Relaxed point defects in BaSrO4 (C2/m)

Each is one defect in a periodic cell, named by the atoms that it adds and removes. Nearby atoms may have rearranged, and its site needn't be the most stable one. Unless it was free, the lattice is the bulk crystal's, which may come from another functional.

F in place of one O atom (Ba8FO31Sr8, charge -1), loosely relaxed in r2SCAN:
48
Lattice="-6.5089 -5.1967 -5.4788 -6.5089 5.1967 -5.4788 6.8721 -5.1967 -5.2593" pbc="T T T"
Sr -6.345 -2.675 -13.364
F -4.623 -4.329 -12.831
O -2.332 -5.278 -11.163
Ba -6.26 -5.181 -10.991
Ba -3.01 -2.673 -10.957
O -7.103 -2.606 -10.884
Ba 0.324 -5.211 -10.755
O -10.46 0.006 -10.821
Ba -6.26 -0.013 -10.839
Ba -2.945 -7.823 -10.733
O -5.627 -2.563 -10.719
Ba 0.244 -0.028 -10.627
O -3.56 -0.05 -10.414
O -0.29 -7.795 -10.301
O -3.545 -5.254 -10.298
O -0.327 -2.64 -10.348
Sr -9.516 -0.099 -8.369
Sr -6.372 -2.724 -8.306
O -9.054 -2.568 -8.258
O -8.901 2.343 -8.257
O -5.664 -5.254 -8.238
O -7.069 -0.288 -8.221
O -5.668 0.24 -8.192
O -2.37 -7.513 -8.057
O 3.17 -7.316 -8.125
O -2.424 -2.719 -8.129
O -0.591 -0.136 -8.08
O -3.783 2.368 -8.105
O 1.006 -5.4 -8.018
O -0.469 -5.094 -8.016
O -3.901 -2.596 -8.022
O 2.819 -2.509 -8.044
Sr -3.024 -0.13 -7.978
Sr -3.155 -5.129 -7.918
Sr 0.041 -2.55 -7.929
O -5.924 -2.646 -5.872
O -5.948 2.616 -5.899
O 4.16 -5.208 -5.806
O 0.931 -2.597 -5.471
O -3.929 0.014 -5.455
Ba -3.25 2.604 -5.494
O -2.462 -5.197 -5.423
Ba -3.229 -2.584 -5.371
O -0.553 -2.598 -5.39
O -2.445 0.021 -5.346
Sr 0.132 -2.502 -2.858
Sr -3.25 0.218 -2.923
O -0.647 0.015 -2.691

F in place of one O atom (Ba8FO31Sr8, charge -1), relaxed in HSE06:
48
Lattice="-6.5089 -5.1967 -5.4788 -6.5089 5.1967 -5.4788 6.8721 -5.1967 -5.2593" pbc="T T T"
Sr -6.394 -2.693 -13.357
F -4.634 -4.325 -12.867
O -2.335 -5.274 -11.168
Ba -6.258 -5.184 -11.004
Ba -2.991 -2.669 -10.976
O -7.088 -2.613 -10.873
Ba 0.325 -5.207 -10.753
O -10.456 0.001 -10.818
Ba -6.255 -0.006 -10.839
Ba -2.948 -7.821 -10.732
O -5.631 -2.569 -10.73
Ba 0.23 -0.026 -10.621
O -3.538 -0.053 -10.403
O -0.274 -7.796 -10.286
O -3.516 -5.239 -10.305
O -0.306 -2.633 -10.333
Sr -9.507 -0.11 -8.371
O -5.667 -5.25 -8.264
Sr -6.362 -2.749 -8.315
O -9.074 -2.579 -8.261
O -7.048 -0.344 -8.222
O -5.709 0.267 -8.197
O -8.853 2.305 -8.248
O -2.384 -7.497 -8.054
O 3.273 -7.321 -8.113
O -2.448 -2.723 -8.128
O 2.824 -2.511 -8.058
O -0.622 -0.122 -8.078
O -3.763 2.376 -8.1
O 0.994 -5.465 -8.009
O -0.432 -5.059 -8.01
O -3.898 -2.581 -7.996
Sr -3.044 -0.128 -7.973
Sr -3.165 -5.122 -7.917
Sr 0.003 -2.523 -7.917
O -5.953 -2.652 -5.877
O -5.972 2.626 -5.905
O 4.14 -5.2 -5.807
O 0.923 -2.589 -5.494
Ba -3.26 2.605 -5.496
O -2.481 -5.201 -5.432
Ba -3.226 -2.592 -5.354
O -0.536 -2.588 -5.38
O -3.932 0.015 -5.445
O -2.471 0.024 -5.35
Sr 0.149 -2.48 -2.864
Sr -3.266 0.227 -2.922
O -0.625 0.018 -2.681

F in place of one O atom (Ba8FO31Sr8, atomic moments summing to 0.8 μB), relaxed in HSE06:
48
Lattice="-6.5089 -5.1967 -5.4788 -6.5089 5.1967 -5.4788 6.8721 -5.1967 -5.2593" pbc="T T T"
O -8.83 -2.592 -13.522
F -5.118 -4.657 -13.403
Sr -6.17 -2.43 -13.344
O -2.362 -5.197 -11.216
Ba -6.264 -5.201 -11.015
O -7.014 -2.623 -10.915
O -10.422 0.016 -10.895
Ba -2.908 -7.773 -10.758
O -5.551 -2.601 -10.813
Ba -2.892 -2.581 -10.792
Ba -6.249 -0.006 -10.763
Ba 0.299 -0.022 -10.579
O -3.516 0.024 -10.369
O -3.539 -5.184 -10.343
O -0.208 -2.628 -10.276
O -0.216 -7.796 -10.228
Sr -9.608 -0.032 -8.378
O -5.664 -5.218 -8.344
Sr -6.33 -2.748 -8.333
O -9.055 -2.548 -8.254
O -7.083 -0.34 -8.224
O -5.752 0.285 -8.177
O -8.954 2.435 -8.231
O -0.846 -0.544 -8.069
O -3.795 2.614 -8.073
O 3.045 -7.424 -8.026
O -0.465 -5.2 -7.991
O 1.014 -5.228 -8.005
O -2.405 -2.783 -8.046
O -3.831 -2.462 -8.046
O 2.845 -2.547 -8.04
Sr -3.143 -5.229 -7.931
Sr 0.181 -2.787 -7.87
Sr -3.234 0.067 -7.926
O -5.954 -2.644 -5.899
O -5.94 2.632 -5.933
O 4.173 -5.161 -5.759
Ba -6.556 -0.002 -5.545
O -2.447 -5.189 -5.424
Ba -3.216 -2.578 -5.389
O -0.516 -2.604 -5.352
O 0.948 -2.582 -5.408
O -3.925 0.035 -5.398
O -2.46 0.032 -5.359
Ba -3.222 2.619 -5.428
Sr 0.125 -2.444 -2.856
Sr -3.17 0.141 -2.897
O -0.606 0.038 -2.63
